Relaxed structures from a DFT study of interstitial Si at the Si core of the basal 90° Shockley partial in SiC (P63mc)

They can include metastable forms and reference structures, such as a clean host or a free molecule. Learned potentials proposed many of the starting structures, and made any amorphous part.

The defect in the dipole's cell (C448Si449), relaxed in r2SCAN:
897
Lattice="19.5527 -20.1928 -1.5565 17.7566 20.1928 1.5522 0 0 12.3107" pbc="T T T"
Si 8.977 -2.387 -0.183
C 8.893 -5.503 -0.063
C 17.577 -17.969 -0.006
Si 19.369 -17.344 -0.002
C 19.451 -15.451 -0.006
Si 15.935 -14.8 -0.006
Si 21.241 -14.825 -0.007
C 15.967 -12.91 -0.007
C 21.281 -12.923 -0.009
Si 14.204 -12.279 -0.012
Si 19.51 -12.29 -0.009
Si 24.853 -12.313 -0.017
C 14.204 -10.405 -0.013
C 19.521 -10.397 -0.009
C 24.868 -10.402 -0.011
Si 12.429 -9.792 -0.017
Si 17.742 -9.768 -0.01
Si 23.088 -9.753 -0.011
Si 28.44 -9.78 -0.009
C 12.413 -7.919 -0.02
C 17.721 -7.875 -0.009
C 28.46 -7.862 0.003
C 23.085 -7.838 -0.009
Si 8.886 -7.351 -0.037
Si 14.173 -7.285 -0.012
Si 19.491 -7.241 -0.008
Si 24.873 -7.188 -0.012
Si 30.256 -7.243 0.002
C 14.131 -5.408 -0.008
C 19.435 -5.351 -0.006
C 24.854 -5.263 -0.011
C 30.304 -5.344 0.013
Si 10.648 -4.888 -0.019
Si 5.415 -4.81 -0.02
Si 15.875 -4.75 -0.005
Si 21.2 -4.703 -0.006
Si 32.12 -4.721 0.01
Si 26.663 -4.602 0.022
C 10.655 -3.058 -0.008
C 5.498 -2.925 -0.016
C 15.771 -2.859 0.003
C 21.057 -2.808 0.006
C 32.255 -2.821 0.03
Si 13.987 -2.256 0.005
Si 3.799 -2.238 0.015
Si 19.246 -2.195 0.005
Si 30.496 -2.17 0.038
Si 24.684 -2.081 -0.014
C 13.78 -0.369 0.03
C 19.027 -0.31 0.01
C 30.715 -0.269 0.017
C 36.015 -0.308 0.007
C 26.653 -2.642 0.136
C 4.061 -0.345 0.077
Si 5.936 0.243 0.127
Si 11.988 0.226 0.073
Si 27.332 0.542 0.446
Si 9.405 0.202 1.204
C 8.076 -3.027 1.364
Si 25.123 0.533 1.373
C 8.964 2.092 1.415
C 20.234 -17.98 1.54
C 22.118 -15.466 1.533
C 16.806 -15.434 1.533
Si 23.918 -14.852 1.525
Si 18.584 -14.809 1.532
C 13.324 -12.883 1.529
C 18.622 -12.913 1.53
C 23.952 -12.941 1.524
Si 16.856 -12.283 1.529
Si 22.178 -12.294 1.528
C 11.549 -10.408 1.523
C 16.86 -10.4 1.528
C 22.193 -10.392 1.528
C 27.541 -10.42 1.526
Si 9.773 -9.803 1.518
Si 15.084 -9.778 1.527
Si 20.411 -9.76 1.529
Si 25.764 -9.756 1.526
C 9.767 -7.94 1.509
C 15.064 -7.896 1.526
C 20.397 -7.858 1.53
C 25.771 -7.83 1.53
Si 11.532 -7.325 1.524
Si 16.826 -7.258 1.53
Si 22.176 -7.218 1.53
Si 27.563 -7.197 1.534
C 6.262 -5.453 1.517
C 11.511 -5.465 1.529
C 16.773 -5.373 1.533
C 22.131 -5.32 1.53
C 27.579 -5.275 1.547
Si 8.034 -4.875 1.458
Si 13.243 -4.789 1.53
Si 18.527 -4.726 1.534
Si 23.91 -4.66 1.525
Si 29.412 -4.678 1.546
C 2.902 -2.871 1.546
C 13.166 -2.899 1.542
C 18.402 -2.833 1.542
C 23.8 -2.761 1.52
Si 6.378 -2.357 1.529
Si 11.396 -2.313 1.527
Si 16.603 -2.218 1.546
Si 21.945 -2.167 1.528
C 21.689 -0.285 1.528
C 33.39 -0.292 1.539
Si 19.885 0.333 1.54
Si 35.179 0.331 1.546
C 19.712 2.225 1.54
C 24.91 2.384 1.527
Si 5.181 2.795 1.548
Si 10.748 2.753 1.517
Si 16.144 2.821 1.547
Si 21.453 2.876 1.534
C 5.246 4.695 1.539
C 10.685 4.654 1.533
C 16.061 4.711 1.543
C 21.384 4.76 1.539
C 31.916 4.774 1.548
Si 7.054 5.303 1.511
Si 12.466 5.309 1.54
Si 17.829 5.357 1.541
Si 23.134 5.422 1.541
Si 28.419 5.461 1.543
C 7.076 7.224 1.529
C 12.445 7.218 1.542
C 17.795 7.252 1.542
C 23.112 7.297 1.541
C 28.422 7.324 1.54
Si 10.656 7.843 1.54
Si 16.011 7.867 1.543
Si 21.336 7.897 1.54
Si 26.647 7.92 1.536
C 10.665 9.756 1.546
C 16.011 9.76 1.546
C 21.329 9.772 1.541
C 26.644 9.78 1.532
Si 14.234 10.392 1.547
Si 19.559 10.399 1.543
Si 24.868 10.389 1.536
C 19.577 12.289 1.547
C 24.869 12.255 1.534
Si 21.352 12.902 1.543
C 21.397 14.782 1.546
C 29.497 -2.777 1.564
Si 33.172 -2.188 1.559
C 11.153 -0.424 1.594
C 1.353 -0.318 1.559
C 16.382 -0.333 1.565
Si 3.158 0.302 1.573
Si 14.563 0.282 1.587
Si 29.975 0.377 1.588
C 3.353 2.193 1.556
C 14.374 2.175 1.552
C 30.081 2.28 1.565
Si 31.855 2.887 1.553
Si 26.649 3.011 1.577
C 26.654 4.861 1.561
C 14.262 12.298 1.553
Si 16.049 12.923 1.552
C 16.112 14.817 1.557
Si 17.905 15.447 1.555
C 18.023 17.343 1.563
Si 16.277 17.988 1.565
Si 27.699 -2.092 1.656
C 6.748 -0.522 1.762
C 28.22 -0.243 1.861
C 8.279 -0.528 2.476
Si 8.811 -2.358 2.908
Si 8.885 -7.337 3.044
C 8.882 -5.478 3.02
Si 10.621 -4.832 3.05
Si 24.69 -2.11 3.04
C 24.41 -0.224 2.986
Si 22.556 0.369 3.038
Si 7.939 2.716 2.975
C 7.952 4.637 3.029
C 17.583 -17.966 3.076
Si 19.371 -17.341 3.077
C 19.452 -15.448 3.073
Si 15.951 -14.781 3.072
Si 21.241 -14.822 3.071
C 15.976 -12.897 3.07
C 21.282 -12.92 3.067
Si 14.208 -12.277 3.069
Si 19.511 -12.287 3.069
Si 24.854 -12.313 3.06
C 14.206 -10.405 3.067
C 19.521 -10.395 3.069
C 24.869 -10.4 3.065
Si 12.432 -9.795 3.063
Si 17.743 -9.767 3.068
Si 23.087 -9.754 3.068
Si 28.438 -9.772 3.066
C 12.419 -7.927 3.059
C 17.723 -7.874 3.069
C 23.082 -7.841 3.069
C 28.454 -7.844 3.074
Si 14.174 -7.286 3.063
Si 19.494 -7.24 3.069
Si 24.866 -7.196 3.069
Si 30.25 -7.224 3.082
C 14.133 -5.41 3.065
C 19.441 -5.349 3.071
C 24.842 -5.282 3.069
C 30.288 -5.305 3.097
Si 5.416 -4.816 3.067
Si 15.873 -4.749 3.072
Si 21.208 -4.702 3.07
Si 32.113 -4.71 3.086
Si 26.639 -4.631 3.072
C 5.504 -2.939 3.076
C 10.577 -2.938 3.057
C 15.763 -2.857 3.079
C 21.088 -2.807 3.071
C 32.217 -2.811 3.098
C 26.583 -2.7 3.076
Si 13.975 -2.25 3.087
Si 3.794 -2.247 3.086
Si 19.264 -2.198 3.075
Si 30.447 -2.12 3.099
C 13.691 -0.369 3.142
C 3.976 -0.349 3.117
C 19.051 -0.313 3.078
C 36.027 -0.305 3.091
C 30.846 -0.248 3.086
Si 0.518 0.32 3.104
Si 17.243 0.311 3.089
Si 32.593 0.357 3.088
C 6.067 2.13 3.072
C 11.657 2.116 3.088
C 17.062 2.204 3.082
C 22.344 2.255 3.071
C 32.716 2.253 3.088
C 27.526 2.391 3.13
Si 2.488 2.83 3.098
Si 13.446 2.779 3.091
Si 18.814 2.846 3.077
Si 24.058 2.939 3.073
Si 34.49 2.869 3.086
Si 29.282 3.006 3.091
C 13.373 4.676 3.081
C 18.732 4.733 3.078
C 24.019 4.812 3.082
C 29.296 4.856 3.081
Si 9.756 5.273 3.067
Si 15.151 5.332 3.082
Si 20.489 5.381 3.075
Si 31.069 5.437 3.084
Si 25.767 5.469 3.082
C 9.757 7.199 3.077
C 15.122 7.234 3.082
C 20.458 7.269 3.078
C 25.761 7.329 3.078
Si 7.977 7.855 3.072
Si 13.334 7.851 3.083
Si 18.679 7.881 3.08
Si 23.987 7.919 3.076
Si 29.309 7.923 3.078
C 13.339 9.754 3.087
C 18.674 9.767 3.082
C 23.982 9.782 3.076
Si 11.562 10.4 3.089
Si 16.902 10.396 3.085
Si 22.211 10.399 3.079
C 11.588 12.316 3.1
C 16.927 12.293 3.089
C 22.22 12.276 3.081
Si 13.383 12.933 3.096
Si 18.707 12.918 3.087
Si 23.994 12.873 3.073
C 13.442 14.83 3.105
C 18.766 14.806 3.092
Si 20.549 15.428 3.088
Si 15.247 15.456 3.101
C 15.372 17.355 3.111
Si 18.927 17.978 3.102
Si 5.768 0.24 3.151
Si 11.816 0.216 3.189
Si 27.89 0.591 3.464
Si 8.34 0.212 4.297
C 8.062 -3.007 4.498
Si 30.01 0.549 4.544
C 8.793 2.079 4.506
C 20.228 -17.979 4.619
Si 22.036 -17.36 4.618
C 22.116 -15.465 4.609
C 16.805 -15.435 4.612
Si 23.917 -14.851 4.601
Si 18.583 -14.81 4.612
C 13.321 -12.887 4.607
C 18.622 -12.914 4.609
C 23.952 -12.94 4.599
Si 16.856 -12.282 4.61
Si 22.177 -12.295 4.606
C 11.549 -10.409 4.602
C 16.86 -10.399 4.608
C 22.192 -10.394 4.607
C 27.54 -10.421 4.599
Si 9.774 -9.804 4.595
Si 15.084 -9.777 4.606
Si 20.411 -9.76 4.608
Si 25.764 -9.757 4.605
C 9.767 -7.942 4.583
C 15.063 -7.894 4.605
C 20.397 -7.858 4.609
C 25.768 -7.831 4.609
Si 11.53 -7.323 4.589
Si 16.825 -7.258 4.607
Si 22.176 -7.218 4.609
Si 27.559 -7.194 4.611
C 6.262 -5.459 4.599
C 11.509 -5.46 4.583
C 16.772 -5.373 4.609
C 22.134 -5.317 4.61
C 27.556 -5.261 4.619
Si 8.025 -4.867 4.557
Si 13.249 -4.8 4.604
Si 18.526 -4.727 4.609
Si 23.915 -4.658 4.611
Si 29.361 -4.622 4.618
C 2.905 -2.865 4.628
C 13.18 -2.921 4.615
C 18.402 -2.835 4.607
C 23.821 -2.746 4.607
C 29.368 -2.632 4.623
Si 11.415 -2.366 4.628
Si 6.382 -2.298 4.612
Si 16.604 -2.219 4.614
Si 21.954 -2.167 4.606
Si 33.172 -2.183 4.62
Si 27.388 -2.089 4.634
C 16.395 -0.333 4.621
C 21.724 -0.282 4.592
C 33.405 -0.289 4.63
Si 14.588 0.284 4.64
Si 19.897 0.333 4.607
Si 35.186 0.334 4.632
Si 25.094 0.418 4.582
C 3.367 2.188 4.642
C 14.39 2.177 4.623
C 19.711 2.224 4.613
C 24.942 2.312 4.612
C 30.151 2.404 4.627
Si 10.679 2.68 4.601
Si 5.201 2.781 4.633
Si 16.151 2.824 4.619
Si 21.45 2.874 4.607
Si 31.905 2.941 4.627
Si 26.641 3.025 4.616
C 10.652 4.613 4.612
C 5.253 4.685 4.619
C 16.065 4.712 4.618
C 21.382 4.759 4.611
C 31.942 4.812 4.623
C 26.646 4.87 4.623
Si 7.061 5.29 4.591
Si 12.449 5.29 4.617
Si 17.832 5.359 4.616
Si 23.126 5.432 4.608
Si 28.418 5.464 4.621
C 7.078 7.215 4.607
C 12.435 7.208 4.62
C 17.797 7.252 4.618
C 23.107 7.304 4.612
C 28.421 7.326 4.619
Si 10.652 7.844 4.618
Si 16.013 7.867 4.62
Si 21.333 7.9 4.615
Si 26.646 7.93 4.614
C 10.661 9.758 4.623
C 16.012 9.76 4.623
C 21.327 9.775 4.618
C 26.644 9.786 4.609
Si 14.236 10.393 4.625
Si 19.558 10.4 4.621
Si 24.868 10.395 4.613
C 14.267 12.297 4.631
C 19.576 12.288 4.625
C 24.87 12.262 4.611
Si 16.053 12.923 4.63
Si 21.35 12.902 4.622
C 16.117 14.816 4.635
C 21.396 14.782 4.625
Si 17.909 15.448 4.634
C 18.031 17.345 4.642
Si 16.288 17.989 4.644
C 6.596 -0.403 4.692
C 1.366 -0.317 4.656
C 26.837 -0.242 4.715
Si 3.184 0.298 4.676
C 11.022 -0.537 4.837
C 9.482 -0.557 5.516
Si 8.977 -2.387 5.973
Si 15.935 -14.798 6.149
Si 21.239 -14.826 6.15
C 15.967 -12.909 6.147
C 21.281 -12.924 6.145
Si 14.202 -12.281 6.148
Si 19.51 -12.29 6.148
Si 24.852 -12.314 6.138
C 14.203 -10.407 6.145
C 19.52 -10.398 6.146
C 24.866 -10.403 6.142
Si 12.429 -9.792 6.141
Si 17.742 -9.769 6.147
Si 23.086 -9.756 6.146
Si 28.441 -9.781 6.136
C 12.413 -7.919 6.136
C 17.721 -7.876 6.146
C 28.46 -7.863 6.136
C 23.08 -7.843 6.148
Si 8.886 -7.351 6.12
Si 14.173 -7.285 6.144
Si 19.491 -7.241 6.148
Si 30.25 -7.227 6.139
C 8.893 -5.503 6.093
C 14.131 -5.408 6.147
C 19.435 -5.351 6.148
C 30.287 -5.307 6.137
Si 10.647 -4.888 6.137
Si 5.416 -4.81 6.137
Si 15.875 -4.75 6.149
Si 21.199 -4.703 6.146
Si 32.109 -4.706 6.148
C 10.655 -3.058 6.148
C 5.499 -2.925 6.141
C 21.06 -2.807 6.13
C 32.221 -2.803 6.14
Si 19.248 -2.196 6.142
Si 30.459 -2.117 6.129
C 19.036 -0.311 6.143
C 30.74 -0.222 6.114
Si 32.544 0.365 6.143
C 11.684 2.117 6.143
C 22.329 2.263 6.147
Si 7.951 2.72 6.094
Si 24.036 2.966 6.132
C 7.955 4.64 6.128
C 24.011 4.83 6.138
Si 9.757 5.276 6.147
Si 20.488 5.385 6.15
Si 7.977 7.854 6.148
C 17.57 -17.97 6.159
Si 19.365 -17.345 6.159
C 19.449 -15.452 6.153
Si 24.865 -7.198 6.151
C 24.839 -5.279 6.157
Si 26.643 -4.64 6.178
C 15.771 -2.859 6.156
C 26.589 -2.71 6.183
Si 13.986 -2.256 6.159
Si 3.8 -2.237 6.172
Si 24.664 -2.108 6.183
C 13.78 -0.369 6.183
C 4.06 -0.345 6.234
C 36.011 -0.305 6.178
C 24.318 -0.221 6.153
Si 11.988 0.226 6.227
Si 0.502 0.322 6.184
Si 17.227 0.312 6.16
Si 22.505 0.372 6.151
Si 27.413 0.61 6.211
C 6.098 2.139 6.188
C 17.055 2.204 6.159
C 32.712 2.255 6.164
C 27.49 2.419 6.154
Si 13.459 2.791 6.153
Si 18.809 2.846 6.152
Si 34.489 2.868 6.168
Si 29.281 2.98 6.164
C 13.378 4.683 6.156
C 18.731 4.734 6.153
C 29.287 4.838 6.164
Si 15.155 5.335 6.156
Si 31.065 5.431 6.161
Si 25.76 5.482 6.15
C 9.758 7.201 6.154
C 15.123 7.235 6.158
C 20.458 7.271 6.153
C 25.76 7.338 6.152
Si 13.334 7.851 6.158
Si 18.679 7.881 6.157
Si 23.984 7.922 6.151
Si 29.308 7.923 6.158
C 13.339 9.754 6.161
C 18.674 9.767 6.16
C 23.981 9.784 6.152
Si 11.562 10.4 6.162
Si 16.902 10.396 6.163
Si 22.21 10.399 6.156
C 11.59 12.315 6.167
C 16.928 12.293 6.168
C 22.22 12.276 6.159
Si 13.384 12.935 6.169
Si 18.707 12.918 6.166
Si 23.994 12.87 6.153
C 13.442 14.833 6.174
C 18.767 14.808 6.171
Si 20.55 15.431 6.168
Si 15.248 15.457 6.173
C 15.371 17.355 6.178
Si 18.93 17.979 6.185
Si 5.935 0.243 6.283
Si 9.405 0.202 7.359
C 8.077 -3.028 7.52
Si 27.83 -2.036 7.527
Si 8.034 -4.876 7.614
C 28.264 -0.197 7.557
C 8.965 2.092 7.571
C 20.229 -17.983 7.698
C 22.116 -15.468 7.69
C 16.793 -15.444 7.69
Si 23.917 -14.854 7.681
Si 18.575 -14.815 7.69
C 13.318 -12.898 7.685
C 18.618 -12.918 7.686
C 23.952 -12.943 7.679
Si 16.851 -12.289 7.687
Si 22.177 -12.299 7.683
C 11.549 -10.414 7.681
C 16.858 -10.404 7.685
C 22.19 -10.399 7.683
C 27.543 -10.421 7.678
Si 9.774 -9.806 7.676
Si 15.084 -9.781 7.684
Si 20.409 -9.764 7.686
Si 25.763 -9.764 7.681
C 9.767 -7.942 7.665
C 15.064 -7.897 7.682
C 20.391 -7.863 7.686
C 25.769 -7.844 7.685
Si 11.532 -7.326 7.681
Si 16.825 -7.259 7.685
Si 22.168 -7.226 7.688
Si 27.57 -7.228 7.676
C 6.262 -5.454 7.673
C 11.511 -5.466 7.685
C 16.772 -5.373 7.688
C 22.117 -5.329 7.688
C 27.594 -5.334 7.669
Si 13.244 -4.789 7.685
Si 18.526 -4.725 7.688
Si 23.892 -4.669 7.696
Si 29.41 -4.686 7.69
C 2.9 -2.871 7.702
C 13.168 -2.899 7.698
C 18.405 -2.831 7.688
C 23.71 -2.765 7.665
C 29.552 -2.779 7.669
Si 6.379 -2.358 7.685
Si 11.397 -2.313 7.682
Si 16.604 -2.217 7.697
Si 21.891 -2.165 7.67
Si 33.144 -2.185 7.698
C 11.154 -0.424 7.749
C 1.351 -0.318 7.719
C 16.383 -0.331 7.712
C 21.646 -0.277 7.672
C 33.334 -0.287 7.711
Si 3.157 0.302 7.731
Si 14.563 0.283 7.738
Si 19.86 0.337 7.682
Si 35.152 0.332 7.713
Si 29.982 0.416 7.683
Si 25.008 0.589 7.702
C 3.352 2.193 7.713
C 14.374 2.175 7.705
C 19.7 2.23 7.689
C 30.092 2.293 7.694
C 24.87 2.441 7.683
Si 5.181 2.795 7.704
Si 10.749 2.753 7.672
Si 16.144 2.821 7.699
Si 21.436 2.89 7.684
Si 31.861 2.895 7.702
Si 26.616 3.072 7.685
C 5.246 4.695 7.694
C 10.685 4.654 7.688
C 16.062 4.711 7.696
C 21.379 4.77 7.687
C 31.917 4.777 7.7
C 26.642 4.898 7.686
Si 7.054 5.303 7.666
Si 12.467 5.309 7.696
Si 17.83 5.358 7.694
Si 23.129 5.43 7.688
Si 28.418 5.463 7.703
C 7.076 7.223 7.684
C 12.445 7.217 7.697
C 17.796 7.252 7.696
C 23.111 7.303 7.69
C 28.424 7.325 7.697
Si 10.656 7.841 7.695
Si 16.012 7.867 7.698
Si 21.335 7.899 7.693
Si 26.646 7.922 7.696
C 10.664 9.755 7.698
C 16.011 9.76 7.701
C 21.328 9.774 7.695
C 26.644 9.781 7.689
Si 14.235 10.393 7.702
Si 19.558 10.4 7.699
Si 24.867 10.389 7.692
C 14.264 12.299 7.707
C 19.577 12.289 7.703
C 24.869 12.255 7.69
Si 16.051 12.924 7.707
Si 21.352 12.902 7.699
C 16.113 14.818 7.712
C 21.398 14.783 7.702
Si 17.906 15.448 7.711
C 18.023 17.345 7.719
Si 16.276 17.99 7.72
C 6.749 -0.522 7.918
C 8.28 -0.528 8.631
Si 27.138 0.596 8.798
Si 8.812 -2.358 9.063
Si 7.94 2.716 9.13
C 17.565 -17.973 9.231
Si 19.36 -17.346 9.233
C 19.446 -15.453 9.228
Si 15.927 -14.805 9.228
Si 21.237 -14.825 9.226
C 15.965 -12.915 9.225
C 21.279 -12.923 9.223
Si 14.202 -12.286 9.224
Si 19.508 -12.292 9.225
Si 24.854 -12.316 9.216
C 14.205 -10.412 9.222
C 19.52 -10.399 9.225
C 24.868 -10.405 9.221
Si 12.432 -9.798 9.218
Si 17.741 -9.771 9.224
Si 23.082 -9.764 9.223
Si 28.439 -9.778 9.222
C 12.42 -7.929 9.214
C 17.72 -7.877 9.224
C 23.071 -7.86 9.225
C 28.456 -7.856 9.229
Si 8.886 -7.339 9.2
Si 14.175 -7.286 9.219
Si 19.49 -7.242 9.225
Si 24.852 -7.22 9.225
Si 30.252 -7.238 9.228
C 8.883 -5.479 9.176
C 14.134 -5.409 9.22
C 19.433 -5.351 9.227
C 24.817 -5.326 9.225
C 30.296 -5.332 9.233
Si 5.416 -4.816 9.222
Si 10.621 -4.833 9.205
Si 26.656 -4.768 9.218
Si 15.874 -4.748 9.227
Si 21.197 -4.704 9.227
Si 32.11 -4.714 9.235
C 5.503 -2.939 9.231
C 10.578 -2.938 9.213
C 15.767 -2.854 9.234
C 21.064 -2.806 9.228
C 32.22 -2.811 9.242
Si 3.794 -2.248 9.241
Si 13.978 -2.25 9.242
Si 19.249 -2.193 9.231
Si 24.425 -1.997 9.215
C 19.028 -0.307 9.228
C 36.008 -0.307 9.249
C 24.171 -0.145 9.202
Si 17.232 0.313 9.241
Si 22.422 0.412 9.219
C 6.068 2.13 9.227
C 11.658 2.116 9.243
C 17.056 2.206 9.237
C 32.677 2.239 9.249
C 22.295 2.291 9.228
C 27.482 2.394 9.162
Si 13.447 2.779 9.246
Si 18.807 2.849 9.232
Si 29.239 2.941 9.224
Si 34.465 2.858 9.247
Si 24.016 2.978 9.241
C 7.952 4.637 9.184
C 13.374 4.676 9.236
C 18.731 4.736 9.233
C 24.006 4.838 9.236
C 29.283 4.812 9.234
Si 9.757 5.272 9.222
Si 15.153 5.332 9.237
Si 20.488 5.386 9.232
Si 31.052 5.415 9.24
Si 25.769 5.453 9.249
C 9.758 7.198 9.232
C 15.122 7.234 9.237
C 20.459 7.272 9.233
C 25.764 7.319 9.238
Si 7.978 7.854 9.226
Si 13.334 7.851 9.238
Si 18.679 7.882 9.235
Si 23.988 7.913 9.234
Si 29.307 7.915 9.238
C 13.338 9.755 9.241
C 18.673 9.767 9.238
C 23.983 9.777 9.231
Si 11.56 10.401 9.237
Si 16.901 10.397 9.24
Si 22.211 10.396 9.235
C 11.584 12.32 9.239
C 16.927 12.294 9.245
C 22.221 12.275 9.237
Si 13.379 12.937 9.244
Si 18.706 12.918 9.243
Si 23.994 12.871 9.229
C 13.433 14.839 9.247
C 18.765 14.807 9.248
Si 20.548 15.428 9.244
Si 15.24 15.46 9.249
Si 26.61 -2.492 9.298
Si 30.446 -2.158 9.261
C 13.694 -0.368 9.296
C 3.978 -0.35 9.272
C 30.665 -0.256 9.278
Si 5.769 0.24 9.306
Si 11.818 0.217 9.344
Si 0.508 0.319 9.261
Si 32.492 0.348 9.264
Si 2.485 2.829 9.255
C 15.352 17.361 9.254
Si 18.925 17.978 9.259
C 26.727 -0.052 10.402
Si 8.341 0.212 10.452
Si 9.774 -9.807 10.749
C 9.768 -7.945 10.737
Si 11.531 -7.324 10.744
C 11.51 -5.46 10.738
Si 8.025 -4.867 10.712
C 8.062 -3.007 10.653
Si 25.045 0.476 10.727
C 8.794 2.079 10.661
Si 7.062 5.29 10.746
C 20.228 -17.981 10.769
Si 22.036 -17.361 10.771
C 22.116 -15.466 10.763
C 16.794 -15.444 10.767
Si 23.917 -14.852 10.756
Si 18.576 -14.815 10.766
C 13.319 -12.898 10.763
C 18.618 -12.918 10.764
C 23.952 -12.941 10.755
Si 16.851 -12.289 10.763
Si 22.177 -12.297 10.762
C 11.549 -10.415 10.755
C 16.858 -10.404 10.762
C 22.191 -10.397 10.764
C 27.542 -10.422 10.758
Si 15.084 -9.779 10.76
Si 20.41 -9.762 10.763
Si 25.764 -9.761 10.761
C 15.063 -7.895 10.759
C 20.394 -7.861 10.764
C 25.77 -7.84 10.764
Si 16.825 -7.258 10.763
Si 22.172 -7.222 10.763
Si 27.567 -7.212 10.781
C 6.263 -5.46 10.754
C 16.771 -5.373 10.766
C 22.125 -5.323 10.765
C 27.587 -5.3 10.799
Si 13.25 -4.8 10.76
Si 18.525 -4.726 10.767
Si 23.904 -4.658 10.758
Si 29.417 -4.691 10.787
C 2.902 -2.865 10.781
C 13.182 -2.92 10.77
C 18.403 -2.832 10.771
C 23.736 -2.751 10.789
C 29.574 -2.804 10.839
Si 11.416 -2.366 10.783
Si 6.383 -2.299 10.767
Si 16.605 -2.217 10.774
Si 21.9 -2.16 10.784
Si 33.158 -2.193 10.785
C 6.597 -0.403 10.847
C 1.366 -0.319 10.806
C 16.395 -0.331 10.781
C 21.632 -0.277 10.762
C 33.355 -0.297 10.785
Si 3.184 0.297 10.829
Si 14.588 0.285 10.797
Si 19.851 0.337 10.774
Si 35.156 0.329 10.785
Si 29.805 0.414 10.837
C 3.367 2.187 10.796
C 14.39 2.177 10.78
C 19.695 2.23 10.775
C 30.042 2.291 10.786
C 24.88 2.356 10.762
Si 10.68 2.68 10.756
Si 5.201 2.78 10.787
Si 16.151 2.824 10.777
Si 21.431 2.889 10.774
Si 26.64 2.91 10.777
Si 31.827 2.883 10.784
C 10.652 4.613 10.767
C 5.253 4.684 10.774
C 16.066 4.713 10.775
C 21.377 4.771 10.774
C 26.655 4.803 10.776
C 31.908 4.768 10.78
Si 12.45 5.289 10.773
Si 17.833 5.359 10.774
Si 23.126 5.435 10.775
Si 28.413 5.428 10.778
C 7.079 7.215 10.762
C 12.437 7.207 10.775
C 17.797 7.253 10.774
C 23.108 7.305 10.773
C 28.421 7.304 10.774
Si 10.654 7.843 10.772
Si 16.013 7.867 10.776
Si 21.334 7.899 10.773
Si 26.65 7.915 10.773
C 10.664 9.757 10.776
C 16.011 9.761 10.778
C 21.327 9.774 10.774
C 26.645 9.776 10.767
Si 14.234 10.395 10.779
Si 19.558 10.399 10.777
Si 24.87 10.388 10.769
C 14.261 12.301 10.783
C 19.576 12.288 10.781
C 24.871 12.257 10.767
Si 16.049 12.925 10.783
Si 21.351 12.9 10.777
C 16.11 14.82 10.787
C 21.396 14.78 10.78
Si 17.904 15.449 10.787
C 18.02 17.347 10.795
Si 16.272 17.989 10.797
C 11.024 -0.537 10.993
Si 27.833 -2.05 11.067
C 28.023 -0.216 11.203
C 9.483 -0.557 11.67
Si 7.951 2.72 12.249
C 24.247 -0.229 12.251
Si 0.504 0.32 12.331
Si 17.223 0.312 12.328
Si 32.517 0.346 12.322
Si 22.481 0.369 12.284
C 6.098 2.139 12.343
C 11.684 2.117 12.299
C 17.054 2.204 12.32
C 32.681 2.238 12.32
C 22.325 2.264 12.303
Si 13.459 2.79 12.31
Si 18.807 2.847 12.316
Si 29.238 2.942 12.338
Si 34.468 2.858 12.321
Si 24.04 2.963 12.296
C 7.956 4.64 12.283
C 13.378 4.683 12.312
C 18.73 4.734 12.314
C 24.013 4.826 12.31
C 29.284 4.814 12.324
Si 9.757 5.276 12.302
Si 15.155 5.335 12.312
Si 20.488 5.385 12.314
Si 25.777 5.437 12.311
Si 31.052 5.415 12.319
C 9.759 7.201 12.31
C 15.124 7.235 12.314
C 20.457 7.271 12.313
C 25.767 7.309 12.309
Si 7.978 7.854 12.304
Si 13.335 7.85 12.313
Si 18.679 7.882 12.314
Si 23.991 7.909 12.311
Si 29.307 7.914 12.31
C 13.34 9.754 12.316
C 18.673 9.767 12.316
C 23.985 9.775 12.309
Si 11.562 10.397 12.317
Si 16.9 10.397 12.318
Si 22.212 10.395 12.312
C 11.588 12.311 12.324
C 16.926 12.294 12.322
C 22.221 12.273 12.314
Si 13.38 12.933 12.324
Si 18.706 12.918 12.32
Si 23.995 12.868 12.307
C 13.439 14.833 12.33
C 18.764 14.808 12.324
Si 20.548 15.431 12.322
Si 15.243 15.457 12.329
C 15.362 17.356 12.336
Si 18.926 17.978 12.338
C 27.486 2.371 12.375
